Relaxed crystal structures

Cu2Sn2O5 (P4/mmm), relaxed in r2SCAN+rVV10:
{"group": "P4/mmm", "cell": {"a": 3.866, "c": 8.766}, "sites": [["Cu", "2e", 0, 0.5, 0.5], ["Sn", "2g", 0, 0, 0.2183], ["O", "1a", 0, 0, 0], ["O", "4i", 0, 0.5, 0.2894]]}

Cu2Sn2O5 (P-1), relaxed in r2SCAN+rVV10:
{"group": "P-1", "cell": {"a": 5.478, "b": 8.442, "c": 6.138, "alpha": 108.09, "beta": 79.03, "gamma": 110.61}, "sites": [["Sn", "2i", 0.2, 0.3923, -0.0028], ["Sn", "2i", 0.4166, 0.8046, -0.0144], ["Cu", "2i", 0.3209, 0.088, 0.5085], ["Cu", "2i", 0.8865, 0.2999, 0.5037], ["O", "2i", 0.3438, 0.0269, 0.1957], ["O", "2i", 0.5145, 0.4365, 0.1762], ["O", "2i", 0.6963, 0.8222, 0.1804], ["O", "2i", 0.9016, 0.2692, 0.195], ["O", "2i", 0.116, 0.638, 0.1777]]}

Cu2Sn2O5 (P1), relaxed in r2SCAN+rVV10:
{"group": "P1", "cell": {"a": 3.219, "b": 4.736, "c": 56.874, "alpha": 89.37, "beta": 90.82, "gamma": 89.99}, "sites": [["Sn", "1a", 0, 0, 0], ["Sn", "1a", 0.5085, 0.4932, 0.0419], ["Sn", "1a", 0.019, -0.0128, 0.0836], ["Sn", "1a", 0.5296, 0.4819, 0.1252], ["Sn", "1a", 0.0402, -0.0238, 0.1668], ["Sn", "1a", 0.5508, 0.4708, 0.2085], ["Sn", "1a", 0.0614, -0.0349, 0.2501], ["Sn", "1a", 0.572, 0.4597, 0.2917], ["Sn", "1a", 0.0825, -0.046, 0.3333], ["Sn", "1a", 0.5931, 0.4486, 0.3749], ["Sn", "1a", 0.1037, -0.057, 0.4166], ["Sn", "1a", 0.6143, 0.4376, 0.4582], ["Sn", "1a", 0.1248, -0.0681, 0.4998], ["Sn", "1a", 0.6353, 0.4266, 0.5414], ["Sn", "1a", 0.1459, -0.0795, 0.5831], ["Sn", "1a", 0.6566, 0.4175, 0.6248], ["O", "1a", 0.4731, 0.2086, 0.9798], ["O", "1a", 0.5017, 0.793, 0.0151], ["O", "1a", 0.0039, 0.3031, 0.0249], ["O", "1a", 0.0124, 0.6889, 0.0574], ["O", "1a", 0.5148, 0.1814, 0.0669], ["O", "1a", 0.523, 0.7885, 0.0992], ["O", "1a", 0.0254, 0.2917, 0.1086], ["O", "1a", 0.0335, 0.6759, 0.1409], ["O", "1a", 0.536, 0.171, 0.1503], ["O", "1a", 0.5442, 0.7782, 0.1826], ["O", "1a", 0.0466, 0.2802, 0.192], ["O", "1a", 0.0547, 0.6643, 0.2243], ["O", "1a", 0.5572, 0.1601, 0.2336], ["O", "1a", 0.5654, 0.7676, 0.2659], ["O", "1a", 0.0678, 0.269, 0.2753], ["O", "1a", 0.0759, 0.6529, 0.3076], ["O", "1a", 0.5784, 0.1492, 0.3169], ["O", "1a", 0.5866, 0.7567, 0.3492], ["O", "1a", 0.089, 0.2578, 0.3586], ["O", "1a", 0.0971, 0.6417, 0.3909], ["O", "1a", 0.5995, 0.1382, 0.4002], ["O", "1a", 0.6078, 0.7457, 0.4325], ["O", "1a", 0.1101, 0.2466, 0.4418], ["O", "1a", 0.1183, 0.6307, 0.4741], ["O", "1a", 0.6206, 0.1275, 0.4835], ["O", "1a", 0.6289, 0.7342, 0.5157], ["O", "1a", 0.1312, 0.2347, 0.5251], ["O", "1a", 0.1393, 0.6209, 0.5572], ["O", "1a", 0.6417, 0.1184, 0.5669], ["O", "1a", 0.6502, 0.7197, 0.5987], ["O", "1a", 0.152, 0.2152, 0.609], ["O", "1a", 0.1641, 0.6048, 0.6413], ["O", "1a", 0.661, 0.1283, 0.6532], ["O", "1a", -0.0875, 0.7327, 0.6899], ["O", "1a", 0.4592, 0.2422, 0.7315], ["O", "1a", -0.0301, 0.7363, 0.7726], ["O", "1a", 0.4809, 0.2311, 0.8138], ["O", "1a", -0.0097, 0.7262, 0.8549], ["O", "1a", 0.5003, 0.2204, 0.8961], ["O", "1a", 0.0035, 0.7197, 0.9374], ["Cu", "1a", 0.7296, 0.3927, 0.6766], ["Cu", "1a", 0.2059, 0.9199, 0.6641], ["Cu", "1a", 0.1987, 0.5072, 0.7117], ["Cu", "1a", 0.6908, 0.9903, 0.7104], ["Cu", "1a", 0.7165, 0.4865, 0.7521], ["Cu", "1a", 0.2122, 0.9867, 0.7517], ["Cu", "1a", 0.2269, 0.485, 0.7932], ["Cu", "1a", 0.7237, 0.9846, 0.793], ["Cu", "1a", 0.7372, 0.4773, 0.8343], ["Cu", "1a", 0.2337, 0.9779, 0.8342], ["Cu", "1a", 0.2471, 0.4756, 0.8756], ["Cu", "1a", 0.7419, 0.976, 0.8751], ["Cu", "1a", 0.7565, 0.4614, 0.9172], ["Cu", "1a", 0.2437, 0.9637, 0.9158], ["Cu", "1a", 0.2686, 0.4725, 0.9583], ["Cu", "1a", 0.7126, 0.9886, 0.955]]}

Cu2Sn2O5 (P1), relaxed in r2SCAN+rVV10:
{"group": "P1", "cell": {"a": 3.2, "b": 4.84, "c": 53.604, "alpha": 88.89, "beta": 91.65, "gamma": 89.66}, "sites": [["Sn", "1a", 0, 0, 0], ["Sn", "1a", 0.5213, 0.4884, 0.0436], ["Sn", "1a", 0.0424, -0.0202, 0.0873], ["Sn", "1a", 0.5634, 0.47, 0.131], ["Sn", "1a", 0.0844, -0.0393, 0.1747], ["Sn", "1a", 0.6054, 0.4512, 0.2183], ["Sn", "1a", 0.1263, -0.0583, 0.262], ["Sn", "1a", 0.6473, 0.4323, 0.3056], ["Sn", "1a", 0.1682, -0.0772, 0.3493], ["Sn", "1a", 0.6892, 0.4133, 0.3929], ["Sn", "1a", 0.2101, -0.0961, 0.4366], ["Sn", "1a", 0.7311, 0.3944, 0.4802], ["Sn", "1a", 0.2522, -0.1148, 0.5238], ["Sn", "1a", 0.7732, 0.3751, 0.5674], ["Sn", "1a", 0.2942, -0.1324, 0.611], ["Sn", "1a", 0.816, 0.3529, 0.654], ["O", "1a", -0.0158, 0.7638, 0.9678], ["O", "1a", 0.4902, 0.208, 0.983], ["O", "1a", 0.5088, 0.7931, 0.0162], ["O", "1a", 0.0139, 0.2972, 0.0268], ["O", "1a", 0.0287, 0.6794, 0.0606], ["O", "1a", 0.5333, 0.1749, 0.0701], ["O", "1a", 0.5514, 0.7843, 0.1045], ["O", "1a", 0.0558, 0.2836, 0.1137], ["O", "1a", 0.0711, 0.6568, 0.1483], ["O", "1a", 0.5753, 0.1541, 0.1573], ["O", "1a", 0.5935, 0.7669, 0.192], ["O", "1a", 0.0977, 0.2654, 0.2009], ["O", "1a", 0.1131, 0.6372, 0.2357], ["O", "1a", 0.6173, 0.1349, 0.2446], ["O", "1a", 0.6354, 0.7483, 0.2793], ["O", "1a", 0.1396, 0.2466, 0.2882], ["O", "1a", 0.155, 0.6181, 0.323], ["O", "1a", 0.6591, 0.116, 0.3319], ["O", "1a", 0.6773, 0.7296, 0.3666], ["O", "1a", 0.1815, 0.2277, 0.3755], ["O", "1a", 0.1969, 0.5989, 0.4103], ["O", "1a", 0.7011, 0.0971, 0.4192], ["O", "1a", 0.7192, 0.711, 0.454], ["O", "1a", 0.2234, 0.2091, 0.4628], ["O", "1a", 0.2389, 0.5793, 0.4977], ["O", "1a", 0.743, 0.0772, 0.5064], ["O", "1a", 0.7613, 0.6937, 0.5414], ["O", "1a", 0.2654, 0.1929, 0.5498], ["O", "1a", 0.2812, 0.5565, 0.5853], ["O", "1a", 0.785, 0.0518, 0.593], ["O", "1a", 0.8032, 0.6869, 0.6297], ["O", "1a", 0.307, 0.1905, 0.6352], ["O", "1a", 0.3083, 0.5213, 0.6754], ["O", "1a", 0.8021, 0.0558, 0.6807], ["O", "1a", 0.1638, 0.4671, 0.7255], ["O", "1a", 0.681, -0.0448, 0.7262], ["O", "1a", 0.307, 0.392, 0.7734], ["O", "1a", 0.8187, -0.1115, 0.7736], ["O", "1a", 0.1728, 0.295, 0.8206], ["O", "1a", 0.6406, 0.7987, 0.8199], ["Cu", "1a", 0.0106, 0.7557, 0.701], ["Cu", "1a", 0.4549, 0.2387, 0.7029], ["Cu", "1a", -0.0099, 0.177, 0.7497], ["Cu", "1a", 0.4956, 0.6742, 0.7497], ["Cu", "1a", -0.0031, 0.5993, 0.7978], ["Cu", "1a", 0.5036, 0.1023, 0.7967], ["Cu", "1a", 0.4279, 0.0369, 0.8467], ["Cu", "1a", 0.4338, 0.5375, 0.8454], ["Cu", "1a", 0.9495, 0.2823, 0.8734], ["Cu", "1a", 0.9394, 0.7809, 0.8734], ["Cu", "1a", 0.4579, 0.0253, 0.8997], ["Cu", "1a", 0.4575, 0.5272, 0.8992], ["Cu", "1a", 0.9704, 0.2768, 0.9253], ["Cu", "1a", 0.9721, 0.7646, 0.9258], ["Cu", "1a", 0.4861, 0.5092, 0.9563], ["Cu", "1a", 0.4836, 1.019, 0.95]]}

Cu2Sn2O5 (P42), relaxed in r2SCAN+rVV10:
{"group": "P4_2", "cell": {"a": 8.15, "c": 3.209}, "sites": [["Sn", "4d", 0.2771, 0.9169, 0], ["O", "4d", 0.1998, 0.0533, 0.5018], ["O", "4d", 0.3382, 0.7517, 0.5115], ["O", "2c", 0.5, 0, 0.054], ["Cu", "4d", 0.5409, 0.6796, 0.2681]]}

Cu2Sn2O5 (P1), relaxed in r2SCAN+rVV10:
{"group": "P1", "cell": {"a": 6.338, "b": 5.746, "c": 29.288, "alpha": 86.55, "beta": 92.94, "gamma": 123.75}, "sites": [["Sn", "1a", 0, 0, 0], ["Sn", "1a", 0.514, 0.0274, 0.003], ["Sn", "1a", 0.0148, 0.4873, 0.0829], ["Sn", "1a", 0.5112, 0.4897, 0.0833], ["Sn", "1a", 0.0231, 0.9705, 0.1643], ["Sn", "1a", 0.5238, 0.9719, 0.1647], ["Sn", "1a", 0.0331, 0.4516, 0.2458], ["Sn", "1a", 0.5326, 0.4514, 0.2459], ["Sn", "1a", 0.042, 0.932, 0.3272], ["Sn", "1a", 0.543, 0.9331, 0.3272], ["Sn", "1a", 0.0535, 0.4158, 0.4085], ["Sn", "1a", 0.5514, 0.4122, 0.4085], ["Sn", "1a", 0.0592, 0.8936, 0.4894], ["Sn", "1a", 0.5635, 0.8933, 0.4904], ["Sn", "1a", 0.0812, 0.3894, 0.5684], ["Sn", "1a", 0.5657, 0.3703, 0.5746], ["O", "1a", 0.3409, 0.1912, 0.9684], ["O", "1a", 0.8659, 0.2357, 0.9725], ["O", "1a", 0.1502, 0.7816, 0.0297], ["O", "1a", 0.6452, 0.7894, 0.0296], ["O", "1a", 0.1553, 0.2835, 0.053], ["O", "1a", 0.6579, 0.2965, 0.0536], ["O", "1a", 0.3688, 0.6861, 0.1134], ["O", "1a", 0.8689, 0.6851, 0.113], ["O", "1a", 0.3705, 0.1784, 0.1338], ["O", "1a", 0.8692, 0.1772, 0.1335], ["O", "1a", 0.1771, 0.7648, 0.1954], ["O", "1a", 0.6774, 0.765, 0.1954], ["O", "1a", 0.1799, 0.2614, 0.2146], ["O", "1a", 0.6803, 0.2617, 0.2148], ["O", "1a", 0.3856, 0.6416, 0.2771], ["O", "1a", 0.8852, 0.6408, 0.2772], ["O", "1a", 0.3875, 0.137, 0.2961], ["O", "1a", 0.888, 0.137, 0.296], ["O", "1a", 0.1984, 0.7294, 0.3586], ["O", "1a", 0.6967, 0.7275, 0.3585], ["O", "1a", 0.1979, 0.2216, 0.3778], ["O", "1a", 0.7001, 0.2231, 0.3775], ["O", "1a", 0.4064, 0.6045, 0.4399], ["O", "1a", 0.9051, 0.6058, 0.4393], ["O", "1a", 0.4101, 1.1024, 0.4596], ["O", "1a", 0.9093, 1.1052, 0.4599], ["O", "1a", 0.2118, 0.6844, 0.5184], ["O", "1a", 0.7126, 0.6784, 0.5215], ["O", "1a", 0.2068, 0.1625, 0.5427], ["O", "1a", 0.7101, 0.1653, 0.544], ["O", "1a", 0.4142, 0.5639, 0.6029], ["O", "1a", 0.9267, 0.5493, 0.6047], ["O", "1a", 0.4212, 1.0989, 0.6331], ["O", "1a", 0.7806, 0.8013, 0.6817], ["O", "1a", 0.0884, 0.3968, 0.7217], ["O", "1a", 0.4469, 0.098, 0.7655], ["O", "1a", 0.7607, 0.7138, 0.807], ["O", "1a", 0.1242, 0.4159, 0.8544], ["O", "1a", 0.4465, 0.0405, 0.8896], ["O", "1a", 0.8192, 0.7632, 0.9392], ["Cu", "1a", 0.9934, 0.4457, 0.663], ["Cu", "1a", 0.5705, 0.4076, 0.6745], ["Cu", "1a", 1.1053, 0.9609, 0.659], ["Cu", "1a", 0.5857, 0.9268, 0.6555], ["Cu", "1a", 0.7681, 0.7614, 0.7443], ["Cu", "1a", 0.2689, 0.747, 0.7436], ["Cu", "1a", 0.7707, 0.2514, 0.7451], ["Cu", "1a", 0.2682, 0.2461, 0.7423], ["Cu", "1a", 0.4461, 0.0662, 0.8277], ["Cu", "1a", 0.9426, 0.0653, 0.8307], ["Cu", "1a", 0.4462, 0.5649, 0.8326], ["Cu", "1a", 0.9439, 0.5662, 0.8302], ["Cu", "1a", 0.014, 0.374, 0.9144], ["Cu", "1a", 0.6207, 0.4111, 0.9117], ["Cu", "1a", 0.1076, 0.8725, 0.9052], ["Cu", "1a", 0.6099, 0.8652, 0.9095]]}

Cu2Sn2O5 (P1), relaxed in r2SCAN+rVV10:
{"group": "P1", "cell": {"a": 3.189, "b": 4.829, "c": 54.326, "alpha": 89.55, "beta": 90.41, "gamma": 90.18}, "sites": [["Sn", "1a", 0, 0, 0], ["Sn", "1a", 0.5051, 0.494, 0.0432], ["Sn", "1a", 0.0103, -0.009, 0.0864], ["Sn", "1a", 0.5156, 0.4868, 0.1296], ["Sn", "1a", 0.0208, -0.0169, 0.1728], ["Sn", "1a", 0.5261, 0.4792, 0.216], ["Sn", "1a", 0.0313, -0.0246, 0.2592], ["Sn", "1a", 0.5366, 0.4715, 0.3024], ["Sn", "1a", 0.0418, -0.0323, 0.3456], ["Sn", "1a", 0.5471, 0.4638, 0.3888], ["Sn", "1a", 0.0523, -0.04, 0.432], ["Sn", "1a", 0.5576, 0.4561, 0.4752], ["Sn", "1a", 0.0629, -0.0476, 0.5184], ["Sn", "1a", 0.5681, 0.4483, 0.5616], ["Sn", "1a", 0.0736, -0.0551, 0.6047], ["Sn", "1a", 0.5813, 0.4419, 0.6479], ["O", "1a", -0.0044, 0.7587, 0.9684], ["O", "1a", 0.4986, 0.2061, 0.9832], ["O", "1a", 0.5014, 0.7954, 0.0161], ["O", "1a", 0.0026, 0.3, 0.0265], ["O", "1a", 0.0075, 0.6873, 0.0599], ["O", "1a", 0.5087, 0.1846, 0.0694], ["O", "1a", 0.512, 0.7973, 0.1034], ["O", "1a", 0.0131, 0.2975, 0.1125], ["O", "1a", 0.018, 0.6764, 0.1467], ["O", "1a", 0.5191, 0.1749, 0.1557], ["O", "1a", 0.5225, 0.791, 0.1899], ["O", "1a", 0.0236, 0.2907, 0.1988], ["O", "1a", 0.0285, 0.6681, 0.2331], ["O", "1a", 0.5296, 0.1668, 0.242], ["O", "1a", 0.533, 0.7835, 0.2763], ["O", "1a", 0.0341, 0.2832, 0.2852], ["O", "1a", 0.039, 0.6603, 0.3195], ["O", "1a", 0.5401, 0.1591, 0.3284], ["O", "1a", 0.5435, 0.7759, 0.3627], ["O", "1a", 0.0446, 0.2755, 0.3716], ["O", "1a", 0.0495, 0.6526, 0.4059], ["O", "1a", 0.5506, 0.1514, 0.4148], ["O", "1a", 0.554, 0.7683, 0.4491], ["O", "1a", 0.0551, 0.2679, 0.458], ["O", "1a", 0.0601, 0.6447, 0.4923], ["O", "1a", 0.5611, 0.1434, 0.5011], ["O", "1a", 0.5646, 0.761, 0.5355], ["O", "1a", 0.0656, 0.2608, 0.5443], ["O", "1a", 0.0707, 0.636, 0.5788], ["O", "1a", 0.5715, 0.1348, 0.5874], ["O", "1a", 0.5759, 0.7546, 0.6221], ["O", "1a", 0.0753, 0.2497, 0.6308], ["O", "1a", 0.087, 0.6171, 0.6665], ["O", "1a", 0.5433, 0.1555, 0.6767], ["O", "1a", 0.6801, 0.7695, 0.7115], ["O", "1a", 0.1676, 0.2624, 0.7561], ["O", "1a", 0.6085, 0.7627, 0.7607], ["O", "1a", 0.3142, 0.1713, 0.803], ["O", "1a", 0.7769, 0.6662, 0.8071], ["O", "1a", -0.01, 0.0394, 0.8466], ["Cu", "1a", 0.3811, 0.4104, 0.702], ["Cu", "1a", 0.0622, -0.0497, 0.6878], ["Cu", "1a", 0.9214, 0.529, 0.7354], ["Cu", "1a", 0.444, 0.0314, 0.7337], ["Cu", "1a", 0.4667, 0.4652, 0.7818], ["Cu", "1a", 0.9622, 0.9699, 0.7816], ["Cu", "1a", 0.9549, 0.383, 0.8287], ["Cu", "1a", 0.4167, 0.8607, 0.8281], ["Cu", "1a", -0.0223, 0.7496, 0.8713], ["Cu", "1a", -0.0123, 0.2646, 0.875], ["Cu", "1a", 0.4883, 0.0038, 0.9012], ["Cu", "1a", 0.4894, 0.512, 0.9002], ["Cu", "1a", -0.008, 0.2622, 0.9258], ["Cu", "1a", -0.0082, 0.75, 0.9264], ["Cu", "1a", 0.4948, 0.4994, 0.9565], ["Cu", "1a", 0.4949, 0.0067, 0.9506]]}

Cu2Sn2O5 (Pc), relaxed in r2SCAN+rVV10:
{"group": "Pn", "cell": {"a": 3.201, "b": 56.539, "c": 4.785, "beta": 90.14}, "sites": [["Sn", "2a", 0, 0.0208, 0], ["Sn", "2a", 0.5, 0.0625, 0.5], ["Sn", "2a", 0, 0.1042, 0], ["Sn", "2a", 0.5, 0.1459, 0.5], ["Sn", "2a", 0, 0.1876, 0], ["Sn", "2a", 0.5, 0.2293, 0.5], ["Sn", "2a", 0, 0.271, 0], ["Sn", "2a", 0.4998, 0.3128, 0.5025], ["O", "2a", 0.5003, 0.0045, 0.1921], ["O", "2a", 0.4997, 0.0372, 0.808], ["O", "2a", -0.0003, 0.0462, 0.308], ["O", "2a", 0.0003, 0.0789, 0.6921], ["O", "2a", 0.5003, 0.0879, 0.1921], ["O", "2a", 0.4997, 0.1206, 0.808], ["O", "2a", -0.0003, 0.1296, 0.3079], ["O", "2a", 0.0003, 0.1623, 0.6921], ["O", "2a", 0.5003, 0.1713, 0.1921], ["O", "2a", 0.4997, 0.204, 0.808], ["O", "2a", -0.0003, 0.213, 0.3079], ["O", "2a", 0.0003, 0.2457, 0.6921], ["O", "2a", 0.5003, 0.2547, 0.1925], ["O", "2a", 0.4996, 0.2874, 0.8066], ["O", "2a", -0.0002, 0.2968, 0.3001], ["O", "2a", 0.0003, 0.3299, 0.6771], ["O", "2a", 0.5055, 0.3404, 0.2151], ["O", "2a", 0.6096, 0.398, 0.5444], ["O", "2a", 0.223, 0.4383, -0.0038], ["O", "2a", 0.719, 0.4794, 0.4945], ["Cu", "2a", 0.0099, 0.3494, 0.9979], ["Cu", "2a", 0.5683, 0.3691, 0.3748], ["Cu", "2a", 0.4818, 0.3828, 0.8988], ["Cu", "2a", -0.0456, 0.4178, 0.7508], ["Cu", "2a", 0.4348, 0.4173, 0.2582], ["Cu", "2a", 0.4713, 0.459, 0.7477], ["Cu", "2a", -0.031, 0.4588, 0.2455], ["Cu", "2a", -0.0306, 0.5001, 0.7434]]}

Cu2Sn2O5 (P-1), relaxed in r2SCAN+rVV10:
{"group": "P-1", "cell": {"a": 3.177, "b": 6.674, "c": 20.101, "alpha": 83.37, "beta": 87.83, "gamma": 89.95}, "sites": [["Cu", "2i", 0.1688, 0.1165, 0.1071], ["Cu", "2i", 0.1872, 0.6475, 0.108], ["Cu", "2i", 0.2563, 0.2105, 0.9873], ["Cu", "2i", 0.2736, 0.5847, 0.9512], ["Sn", "2i", 0.02, 0.7785, 0.4172], ["Sn", "2i", 0.0578, 0.3372, 0.2449], ["Sn", "2i", 0.437, 0.1636, 0.7514], ["Sn", "2i", 0.48, 0.7204, 0.5856], ["O", "2i", 0.0045, 0.2556, 0.4801], ["O", "2i", 0.0355, 0.304, 0.3482], ["O", "2i", 0.046, 0.8117, 0.3147], ["O", "2i", 0.0866, 0.371, 0.14], ["O", "2i", 0.0792, 0.861, 0.1824], ["O", "2i", 0.2405, 0.9011, 0.0546], ["O", "2i", 0.4413, 0.4677, 0.756], ["O", "2i", 0.441, 0.8571, 0.7541], ["O", "2i", 0.4798, 0.4162, 0.5831], ["O", "2i", 0.4799, 0.0262, 0.5841]]}
